Relaxed structures from a DFT study of these cases:
- dichlorobis(cyclopentadienyl)hafnium adsorbed on a full inhibitor layer of acetylacetone (enol) (bound by Hacac → C5H7O2* + ½ H2; 2.7 per nm²) on bare W(110)
- the reaction HfCp2Cl2 → Hf(C5H5)2Cl* + Cl* (HfCp2Cl2 = dichlorobis(cyclopentadienyl)hafnium) at a full inhibitor layer of acetylacetone (enol) (bound by Hacac → C5H7O2* + ½ H2; 2.7 per nm²) on bare W(110)
- the reaction [C5H7O2]* + HfCp2Cl2 → Cl* + [C5H7O2]Hf(C5H5)2Cl* (HfCp2Cl2 = dichlorobis(cyclopentadienyl)hafnium) at a full inhibitor layer of acetylacetone (enol) (bound by Hacac → C5H7O2* + ½ H2; 2.7 per nm²) on bare W(110)
- the reaction HfCp2Cl2 → C10H9Cl2Hf* + H* (by C-H scission; HfCp2Cl2 = dichlorobis(cyclopentadienyl)hafnium) at a full inhibitor layer of acetylacetone (enol) (bound by Hacac → C5H7O2* + ½ H2; 2.7 per nm²) on bare W(110)
- dichlorobis(cyclopentadienyl)hafnium adsorbed on a full inhibitor layer of acetylacetone (enol) (bound by Hacac → C5H7O2* + ½ H2; 2.7 per nm²), less one molecule per cell, on bare W(110)

They can include metastable forms and reference structures, such as a clean host or a free molecule. Learned potentials proposed many of the starting structures, and made any amorphous part.

A slab (C15H21O6W84), relaxed in r2SCAN+rVV10 with the first 42 atoms held:
126
Lattice="12.9382 0 0 -5.9863 11.47 0 0 0 25" pbc="T T F"
W 3.862 0.273 6
W 11.586 0.819 6
W 6.373 1.365 6
W 1.159 1.912 6
W 8.883 2.458 6
W 3.669 3.004 6
W -1.545 3.55 6
W 6.179 4.096 6
W 0.965 4.643 6
W 8.69 5.189 6
W 3.476 5.735 6
W -1.738 6.281 6
W 5.986 6.827 6
W 0.772 7.374 6
W 8.497 7.92 6
W 3.283 8.466 6
W -1.931 9.012 6
W 5.793 9.558 6
W 0.579 10.104 6
W -4.635 10.651 6
W 3.09 11.197 6
W 0 0 8.235
W 7.724 0.546 8.235
W 2.51 1.092 8.235
W 10.235 1.639 8.235
W 5.021 2.185 8.235
W -0.193 2.731 8.235
W 7.531 3.277 8.235
W 2.317 3.823 8.235
W 10.042 4.37 8.235
W 4.828 4.916 8.235
W -0.386 5.462 8.235
W 7.338 6.008 8.235
W 2.124 6.554 8.235
W -3.09 7.101 8.235
W 4.635 7.647 8.235
W -0.579 8.193 8.235
W 7.145 8.739 8.235
W 1.931 9.285 8.235
W -3.283 9.832 8.235
W 4.441 10.378 8.235
W -0.772 10.924 8.235
W 11.59 0.829 10.448
W 3.647 2.996 10.443
W 8.669 5.197 10.444
W 3.842 0.273 10.464
W 6.373 1.351 10.506
W 1.145 1.878 10.497
W 8.862 2.468 10.461
W -1.537 3.536 10.515
W 6.162 4.08 10.482
W 0.959 4.63 10.476
W 3.474 5.728 10.461
W -1.749 6.256 10.481
W 5.987 6.827 10.47
W 0.775 7.367 10.469
W 8.504 7.926 10.511
W 3.279 8.452 10.452
W -1.919 8.988 10.453
W 5.783 9.568 10.451
W 0.603 10.109 10.484
W -4.644 10.624 10.526
W 3.096 11.196 10.459
W 4.428 10.309 12.546
W 2.55 1.096 12.63
W 7.546 3.29 12.638
W 2.362 3.803 12.601
W 4.829 4.931 12.625
W 7.298 5.971 12.62
W 2.112 6.526 12.621
W 4.597 7.626 12.622
W -0.568 8.128 12.589
W -0.807 10.858 12.641
W 7.835 0.548 12.723
W 10.201 1.597 12.663
W 4.976 2.139 12.741
W -0.115 2.788 12.735
W 9.963 4.38 12.68
W -0.326 5.466 12.675
W -3.128 7.092 12.69
W 7.015 8.72 12.722
W 1.919 9.246 12.702
W -3.158 9.8 12.708
W 6.906 11.401 12.826
O 11.986 1.499 14.14
O 7.295 1.959 14.231
O -3.515 11.209 14.245
O -0.628 4.182 14.3
O -3.561 8.482 14.303
O 1.371 10.671 14.257
C 5.378 0.567 14.74
C 10.691 1.64 14.735
C 5.929 1.929 14.7
C 10.214 3.011 14.735
C -2.002 4.279 14.684
C 8.001 8.546 14.677
C 0.008 10.722 14.683
C -4.856 11.212 14.715
C 7.435 9.897 14.791
H 9.258 3.085 15.247
H 4.423 0.52 15.258
H 7.902 6.538 15.426
H 0.012 8.703 15.406
H 6.552 9.903 15.423
H 4.63 11.13 15.532
H -1.791 6.212 15.594
H 1.297 1.663 15.667
H 6.087 3.813 15.697
C -0.322 9.696 15.727
C 10.351 0.681 15.825
C -2.166 5.217 15.848
C 7.657 7.555 15.755
C 1.035 0.634 15.924
C 5.753 2.795 15.914
H -1.4 9.658 15.889
H 9.272 0.701 15.985
H 6.59 7.587 15.977
H 9.72 5.304 16.117
H 4.697 2.839 16.187
H 0.035 0.628 16.349
H 1.736 0.272 16.686
H -1.611 4.844 16.718
H 8.225 7.768 16.67
H 0.176 9.932 16.676
H 10.847 0.927 16.772
H 6.321 2.402 16.767

A slab (C25Cl2H31HfO6W84), relaxed in r2SCAN+rVV10 with the first 42 atoms held:
149
Lattice="12.9382 0 0 -5.9863 11.47 0 0 0 27.5" pbc="T T F"
W 3.862 0.273 6
W 11.586 0.819 6
W 6.373 1.365 6
W 1.159 1.912 6
W 8.883 2.458 6
W 3.669 3.004 6
W -1.545 3.55 6
W 6.179 4.096 6
W 0.965 4.643 6
W 8.69 5.189 6
W 3.476 5.735 6
W -1.738 6.281 6
W 5.986 6.827 6
W 0.772 7.374 6
W 8.497 7.92 6
W 3.283 8.466 6
W -1.931 9.012 6
W 5.793 9.558 6
W 0.579 10.104 6
W -4.635 10.651 6
W 3.09 11.197 6
W 0 0 8.235
W 7.724 0.546 8.235
W 2.51 1.092 8.235
W 10.235 1.639 8.235
W 5.021 2.185 8.235
W -0.193 2.731 8.235
W 7.531 3.277 8.235
W 2.317 3.823 8.235
W 10.042 4.37 8.235
W 4.828 4.916 8.235
W -0.386 5.462 8.235
W 7.338 6.008 8.235
W 2.124 6.554 8.235
W -3.09 7.101 8.235
W 4.635 7.647 8.235
W -0.579 8.193 8.235
W 7.145 8.739 8.235
W 1.931 9.285 8.235
W -3.283 9.832 8.235
W 4.441 10.378 8.235
W -0.772 10.924 8.235
W 11.594 0.833 10.449
W 8.667 5.202 10.436
W 3.281 8.45 10.448
W 3.843 0.278 10.458
W 6.371 1.346 10.499
W 1.152 1.896 10.51
W 8.861 2.465 10.456
W 3.648 2.994 10.454
W -1.535 3.538 10.511
W 6.157 4.075 10.484
W 0.957 4.629 10.483
W 3.469 5.718 10.467
W -1.751 6.258 10.481
W 5.987 6.828 10.466
W 0.775 7.365 10.473
W 8.502 7.93 10.509
W -1.918 8.987 10.451
W 5.784 9.569 10.451
W 0.603 10.107 10.482
W -4.644 10.631 10.526
W 3.099 11.19 10.454
W 4.428 10.306 12.546
W 2.567 1.099 12.629
W 10.197 1.586 12.649
W 7.546 3.302 12.62
W 4.842 4.935 12.603
W 7.302 5.979 12.619
W 2.11 6.545 12.609
W 4.599 7.632 12.62
W -0.571 8.135 12.593
W -0.804 10.851 12.634
W 7.84 0.524 12.717
W 5.002 2.116 12.746
W -0.137 2.815 12.745
W 2.35 3.799 12.693
W 9.952 4.373 12.663
W -0.35 5.477 12.673
W -3.137 7.095 12.688
W 7.021 8.726 12.731
W 1.927 9.249 12.705
W -3.158 9.806 12.699
W 6.908 11.415 12.812
O 11.988 1.51 14.146
O 7.268 1.936 14.172
O -3.486 11.222 14.247
O -0.712 4.225 14.336
O -3.561 8.504 14.297
O 1.418 10.66 14.289
C 5.388 0.522 14.734
C 10.685 1.621 14.725
C 5.926 1.892 14.717
C 10.168 2.973 14.729
C -2.104 4.269 14.676
C 8.007 8.584 14.683
C 0.042 10.688 14.672
C -4.831 11.251 14.694
C 7.438 9.945 14.757
H 9.201 3.01 15.225
H 4.434 0.464 15.252
Cl 2.726 4.088 15.35
H 4.929 6.053 15.418
H 0.065 8.676 15.414
H 6.559 9.961 15.394
H 7.806 6.613 15.523
H 4.649 11.1 15.5
H -2.1 6.234 15.566
H 1.332 1.692 15.664
H 0.342 6.117 15.738
C -0.29 9.666 15.723
C 10.354 0.644 15.803
H 6.154 3.73 15.76
C -2.461 5.225 15.783
C 7.688 7.66 15.82
C 1.058 0.664 15.91
H 9.391 5.267 15.853
H -1.369 9.61 15.874
H 9.273 0.645 15.958
C 5.87 2.695 15.978
H 6.661 7.802 16.148
H 3.202 7.969 16.063
H 0.054 0.659 16.327
H 4.864 2.69 16.394
C 4.671 6.339 16.431
H 1.751 0.294 16.674
H 6.556 2.285 16.731
H 8.36 7.857 16.667
H 0.19 9.928 16.677
H 10.843 0.884 16.756
H 0.123 3.673 16.792
H -2.068 4.906 16.754
C 0.46 5.871 16.785
C 3.75 7.36 16.771
C 0.34 4.571 17.35
Hf 2.718 5.25 17.524
C 5.163 5.771 17.621
H 5.85 4.944 17.698
H 0.938 7.825 17.708
C 0.785 6.764 17.821
C 3.7 7.437 18.188
C 0.596 4.669 18.728
C 4.558 6.447 18.712
Cl 3.423 3.363 18.835
H 3.105 8.125 18.768
C 0.914 6.018 19.024
H 0.623 3.849 19.427
H 4.713 6.225 19.756
H 1.168 6.412 19.997

A slab (C25Cl2H31HfO6W84), relaxed in r2SCAN+rVV10 with the first 42 atoms held:
149
Lattice="12.9382 0 0 -5.9863 11.47 0 0 0 27.5" pbc="T T F"
W 3.862 0.273 6
W 11.586 0.819 6
W 6.373 1.365 6
W 1.159 1.912 6
W 8.883 2.458 6
W 3.669 3.004 6
W -1.545 3.55 6
W 6.179 4.096 6
W 0.965 4.643 6
W 8.69 5.189 6
W 3.476 5.735 6
W -1.738 6.281 6
W 5.986 6.827 6
W 0.772 7.374 6
W 8.497 7.92 6
W 3.283 8.466 6
W -1.931 9.012 6
W 5.793 9.558 6
W 0.579 10.104 6
W -4.635 10.651 6
W 3.09 11.197 6
W 0 0 8.235
W 7.724 0.546 8.235
W 2.51 1.092 8.235
W 10.235 1.639 8.235
W 5.021 2.185 8.235
W -0.193 2.731 8.235
W 7.531 3.277 8.235
W 2.317 3.823 8.235
W 10.042 4.37 8.235
W 4.828 4.916 8.235
W -0.386 5.462 8.235
W 7.338 6.008 8.235
W 2.124 6.554 8.235
W -3.09 7.101 8.235
W 4.635 7.647 8.235
W -0.579 8.193 8.235
W 7.145 8.739 8.235
W 1.931 9.285 8.235
W -3.283 9.832 8.235
W 4.441 10.378 8.235
W -0.772 10.924 8.235
W 11.594 0.832 10.448
W 8.666 5.202 10.437
W 3.281 8.45 10.448
W 3.842 0.277 10.457
W 6.371 1.346 10.499
W 1.151 1.895 10.51
W 8.861 2.464 10.457
W 3.649 2.994 10.453
W -1.535 3.538 10.51
W 6.157 4.075 10.484
W 0.957 4.629 10.483
W 3.469 5.718 10.467
W -1.751 6.257 10.48
W 5.986 6.828 10.466
W 0.775 7.364 10.473
W 8.502 7.93 10.51
W -1.918 8.987 10.451
W 5.784 9.569 10.451
W 0.603 10.107 10.482
W -4.644 10.631 10.527
W 3.098 11.191 10.455
W 4.429 10.306 12.546
W 2.567 1.099 12.627
W 10.198 1.586 12.649
W 7.547 3.299 12.622
W 4.841 4.935 12.604
W 7.301 5.979 12.619
W 2.109 6.544 12.611
W 4.598 7.631 12.622
W -0.571 8.135 12.592
W -0.803 10.851 12.634
W 7.84 0.525 12.718
W 5.001 2.117 12.745
W -0.136 2.815 12.743
W 2.35 3.798 12.691
W 9.953 4.373 12.662
W -0.35 5.476 12.674
W -3.137 7.094 12.688
W 7.02 8.727 12.731
W 1.926 9.248 12.705
W -3.158 9.806 12.7
W 6.908 11.414 12.812
O 11.987 1.51 14.144
O 7.277 1.935 14.178
O -3.486 11.224 14.246
O -0.707 4.223 14.337
O -3.561 8.502 14.298
O 1.414 10.66 14.287
C 5.388 0.527 14.729
C 10.685 1.624 14.725
C 5.933 1.895 14.715
C 10.169 2.977 14.73
C -2.099 4.271 14.676
C 8.007 8.585 14.684
C 0.039 10.69 14.672
C -4.83 11.251 14.696
C 7.441 9.946 14.763
H 9.204 3.017 15.227
H 4.435 0.473 15.251
Cl 2.719 4.083 15.34
H 0.065 8.682 15.42
H 6.563 9.961 15.401
H 5.007 5.938 15.45
H 7.788 6.608 15.51
H 4.65 11.103 15.5
H -2.084 6.236 15.563
H 1.33 1.696 15.662
H 0.36 6.098 15.733
C -0.296 9.672 15.723
C 10.354 0.647 15.804
H 6.17 3.727 15.767
C -2.451 5.23 15.782
C 7.682 7.654 15.815
C 1.058 0.667 15.91
H 9.401 5.279 15.854
H -1.375 9.612 15.869
H 9.273 0.648 15.958
C 5.876 2.695 15.979
H 3.297 7.897 16.012
H 6.656 7.804 16.143
H 0.055 0.662 16.329
H 4.869 2.694 16.391
C 4.731 6.252 16.45
H 1.754 0.301 16.674
H 6.557 2.276 16.733
C 3.819 7.296 16.747
H 8.356 7.839 16.663
H 0.178 9.938 16.679
H 10.844 0.888 16.756
H 0.118 3.67 16.822
H -2.058 4.91 16.752
C 0.479 5.865 16.783
C 0.348 4.574 17.365
Hf 2.735 5.222 17.522
C 5.189 5.704 17.663
H 0.989 7.825 17.676
H 5.858 4.867 17.773
C 0.823 6.767 17.804
C 3.744 7.407 18.16
C 0.613 4.687 18.741
C 4.572 6.415 18.725
H 3.144 8.114 18.712
Cl 3.407 3.317 18.823
C 0.949 6.036 19.017
H 0.633 3.875 19.45
H 4.704 6.216 19.778
H 1.211 6.44 19.983
